Relaxed crystal structures

La4Be2Al2O11 (C2), relaxed in r2SCAN:
{"group": "C2", "cell": {"a": 9.217, "b": 5.291, "c": 9.29, "beta": 108.5}, "sites": [["La", "2a", 0, 0, 0], ["La", "2b", 0, 0.5524, 0.5], ["La", "4c", 0.2438, 0.5045, 0.2452], ["Al", "4c", 0.1269, 0.4987, 0.8721], ["Be", "4c", 0.1069, 0.0012, 0.332], ["O", "2a", 0, 0.4897, 0], ["O", "4c", 0.0099, 0.7675, 0.7613], ["O", "4c", 0.0045, 0.2632, 0.2717], ["O", "4c", 0.1643, 0.9188, 0.5038], ["O", "4c", 0.2422, 0.2366, 0.9922], ["O", "4c", 0.2448, 1.0066, 0.2523]]}

Be2Ga2Al4O11 (C2/c), relaxed in r2SCAN:
{"group": "C2/c", "cell": {"a": 19.647, "b": 4.842, "c": 7.066, "beta": 103.73}, "sites": [["Ga", "8f", 0.0957, 0.0167, 0.3333], ["Al", "8f", 0.1338, 0.498, 0.5609], ["Al", "8f", 0.2392, 0.4976, 0.8943], ["Be", "8f", 0.0139, 0.3098, 0.9512], ["O", "4e", 0, 0.8484, 0.25], ["O", "8f", 0.0478, 0.3588, 0.4474], ["O", "8f", 0.087, 0.8266, 0.5827], ["O", "8f", 0.1437, 0.3491, 0.8078], ["O", "8f", 0.183, 0.8025, 0.9762], ["O", "8f", 0.2254, 0.3475, 0.1456]]}

Be2Al6O11 (C2/c), relaxed in r2SCAN:
{"group": "C2/c", "cell": {"a": 19.456, "b": 4.769, "c": 6.969, "beta": 103.84}, "sites": [["Al", "8f", 0.0942, 0.018, 0.3372], ["Al", "8f", 0.1331, 0.4997, 0.5619], ["Al", "8f", 0.2393, 0.4985, 0.8965], ["Be", "8f", 0.0138, 0.3054, 0.9524], ["O", "4e", 0, 0.8582, 0.25], ["O", "8f", 0.0477, 0.3544, 0.4424], ["O", "8f", 0.0869, 0.8347, 0.586], ["O", "8f", 0.1419, 0.3363, 0.8076], ["O", "8f", 0.181, 0.8053, 0.9704], ["O", "8f", 0.2255, 0.3494, 0.1463]]}

Be2Sc2Al4O11 (C2/c), relaxed in r2SCAN:
{"group": "C2/c", "cell": {"a": 19.91, "b": 4.937, "c": 7.29, "beta": 103.13}, "sites": [["Sc", "8f", 0.0964, 0.0178, 0.3301], ["Al", "8f", 0.1355, 0.4987, 0.5638], ["Al", "8f", 0.2386, 0.5021, 0.8904], ["Be", "8f", 0.0147, 0.3209, 0.9469], ["O", "4e", 0, 0.8273, 0.25], ["O", "8f", 0.0489, 0.3554, 0.4559], ["O", "8f", 0.0852, 0.8116, 0.575], ["O", "8f", 0.1464, 0.3653, 0.8092], ["O", "8f", 0.1858, 0.7978, 0.9875], ["O", "8f", 0.2247, 0.3384, 0.1459]]}

Mg2Ga2Al4O11 (C2/m), relaxed in r2SCAN:
{"group": "C2/m", "cell": {"a": 18.667, "b": 2.911, "c": 6.858, "beta": 106.31}, "sites": [["Al", "4i", 0.0447, 0.5, 0.8746], ["Mg", "4i", 0.1801, 0, 0.9321], ["Al", "4i", 0.2176, 0.5, 0.3028], ["Ga", "4i", 0.0902, 0, 0.4724], ["O", "2a", 0, 0, 0], ["O", "4i", 0.0434, 0.5, 0.3445], ["O", "4i", 0.081, 0, 0.7361], ["O", "4i", 0.1386, 0.5, 0.069], ["O", "4i", 0.1893, 0, 0.4523], ["O", "4i", 0.2356, 0.5, 0.8063]]}

Be2Al6O11 (C2/c), relaxed in r2SCAN:
{"group": "C2/c", "cell": {"a": 9.384, "b": 4.78, "c": 14.469, "beta": 88.81}, "sites": [["Al", "8f", 0.9962, 0.2401, 0.0506], ["Al", "8f", 0.9394, 0.7319, 0.144], ["Al", "8f", 0.8651, 0.2381, 0.2411], ["Be", "8f", 0.2525, 0.912, 0.9069], ["O", "4e", 0, 0.5473, 0.25], ["O", "8f", 0.0389, 0.0718, 0.1647], ["O", "8f", 0.0845, 0.5819, 0.0641], ["O", "8f", 0.1218, 0.0745, 0.9653], ["O", "8f", 0.1637, 0.6141, 0.8788], ["O", "8f", 0.2238, 0.081, 0.8043]]}

Mg2Al4B2O11 (C2/c), relaxed in r2SCAN:
{"group": "C2/c", "cell": {"a": 9.121, "b": 4.681, "c": 16.086, "beta": 85.26}, "sites": [["Mg", "8f", 1.0675, 0.183, 0.0608], ["Al", "8f", 0.9573, 0.7053, 0.1502], ["Al", "8f", 0.8675, 0.2119, 0.2414], ["B", "8f", 0.2279, 0.9112, 0.8931], ["O", "4e", 0, 0.5215, 0.25], ["O", "8f", 0.0477, 0.0411, 0.1752], ["O", "8f", 0.1247, 0.5823, 0.0837], ["O", "8f", 0.1204, 0.0839, 0.9436], ["O", "8f", 0.1624, 0.6392, 0.8679], ["O", "8f", 0.2203, 0.0989, 0.8031]]}

Be2Sc2Al4O11 (C2/c), relaxed in r2SCAN:
{"group": "C2/c", "cell": {"a": 9.32, "b": 4.871, "c": 15.542, "beta": 88.96}, "sites": [["Sc", "8f", 1.0291, 0.236, 0.0549], ["Al", "8f", 0.9361, 0.7448, 0.1497], ["Al", "8f", 0.8645, 0.2554, 0.2396], ["Be", "8f", 0.2499, 0.8703, 0.8986], ["O", "4e", 0, 0.5584, 0.25], ["O", "8f", 0.0395, 0.0776, 0.1737], ["O", "8f", 0.0866, 0.6287, 0.0721], ["O", "8f", 0.1348, 0.0621, 0.9519], ["O", "8f", 0.1639, 0.5913, 0.8715], ["O", "8f", 0.226, 0.0603, 0.8013]]}

Be2Sc2Al4O11 (C2/c), relaxed in r2SCAN:
{"group": "C2/c", "cell": {"a": 9.746, "b": 4.893, "c": 14.96, "beta": 90.78}, "sites": [["Al", "8f", 0.9948, 0.2382, 0.0495], ["Al", "8f", 0.9447, 0.7294, 0.1376], ["Sc", "8f", 0.8586, 0.2403, 0.2421], ["Be", "8f", 0.2483, 0.9284, 0.916], ["O", "4e", 0, 0.5701, 0.25], ["O", "8f", 0.0376, 0.0586, 0.1589], ["O", "8f", 0.0852, 0.5749, 0.0647], ["O", "8f", 0.1178, 0.0757, 0.9705], ["O", "8f", 0.1571, 0.614, 0.8893], ["O", "8f", 0.2169, 0.0967, 0.8199]]}

Be2Sc2Al4O11 (C2/c), relaxed in r2SCAN:
{"group": "C2/c", "cell": {"a": 9.536, "b": 5.07, "c": 14.828, "beta": 89.03}, "sites": [["Al", "8f", 0.9974, 0.2349, 0.0516], ["Sc", "8f", 0.9367, 0.7228, 0.1436], ["Al", "8f", 0.8639, 0.2335, 0.24], ["Be", "8f", 0.2521, 0.9159, 0.9094], ["O", "4e", 0, 0.5096, 0.25], ["O", "8f", 0.0433, 0.0793, 0.1652], ["O", "8f", 0.0894, 0.562, 0.0581], ["O", "8f", 0.1208, 0.0599, 0.9702], ["O", "8f", 0.1662, 0.6433, 0.8798], ["O", "8f", 0.2326, 0.0659, 0.8019]]}

Sm4Be2Al2O11 (C2), relaxed in r2SCAN:
{"group": "C2", "cell": {"a": 9.154, "b": 5.166, "c": 9.064, "beta": 108.85}, "sites": [["Sm", "2a", 0, 0, 0], ["Sm", "2b", 0, 0.5719, 0.5], ["Sm", "4c", 0.2411, 0.5074, 0.2414], ["Al", "4c", 0.1273, 0.5036, 0.8696], ["Be", "4c", 0.1053, 0.0124, 0.3366], ["O", "2a", 0, 0.5253, 0], ["O", "4c", 0.0281, 0.7977, 0.7647], ["O", "4c", 0.0188, 0.2944, 0.281], ["O", "4c", 0.1615, 0.917, 0.5093], ["O", "4c", 0.2226, 0.2186, 0.9882], ["O", "4c", 0.241, 0.9878, 0.2525]]}

Be2Co4Al2O11 (C2/c), relaxed in PBEsol:
{"group": "C2/c", "cell": {"a": 9.419, "b": 4.782, "c": 14.344, "beta": 89.21}, "sites": [["Co", "8f", 0.9855, 0.2436, 0.0487], ["Co", "8f", 0.9361, 0.7361, 0.1421], ["Al", "8f", 0.8666, 0.2404, 0.2399], ["Be", "8f", 0.2565, 0.9168, 0.9064], ["O", "4e", 0, 0.5409, 0.25], ["O", "8f", 0.0321, 0.0753, 0.1637], ["O", "8f", 0.0808, 0.588, 0.0645], ["O", "8f", 0.1256, 0.0764, 0.9656], ["O", "8f", 0.1681, 0.6138, 0.8813], ["O", "8f", 0.2274, 0.0757, 0.8038]]}

Be2Ga2Al4O11 (C2/c), relaxed in r2SCAN:
{"group": "C2/c", "cell": {"a": 9.452, "b": 4.892, "c": 14.597, "beta": 88.72}, "sites": [["Al", "8f", 0.9955, 0.2402, 0.0506], ["Ga", "8f", 0.9412, 0.7316, 0.1442], ["Al", "8f", 0.8642, 0.2366, 0.2402], ["Be", "8f", 0.2522, 0.9161, 0.9077], ["O", "4e", 0, 0.5353, 0.25], ["O", "8f", 0.041, 0.0799, 0.1649], ["O", "8f", 0.0871, 0.5748, 0.0609], ["O", "8f", 0.1214, 0.0697, 0.9673], ["O", "8f", 0.1651, 0.6263, 0.8791], ["O", "8f", 0.2272, 0.0753, 0.8035]]}

Be2Ga2Al4O11 (C2/c), relaxed in PBEsol:
{"group": "C2/c", "cell": {"a": 9.476, "b": 4.904, "c": 14.622, "beta": 88.64}, "sites": [["Al", "8f", 0.9952, 0.2406, 0.0506], ["Ga", "8f", 0.9412, 0.732, 0.1442], ["Al", "8f", 0.8645, 0.2363, 0.2399], ["Be", "8f", 0.2522, 0.916, 0.9077], ["O", "4e", 0, 0.5354, 0.25], ["O", "8f", 0.0407, 0.0803, 0.1649], ["O", "8f", 0.0872, 0.5756, 0.0606], ["O", "8f", 0.1218, 0.0696, 0.9674], ["O", "8f", 0.1656, 0.6258, 0.8792], ["O", "8f", 0.2277, 0.0749, 0.8039]]}
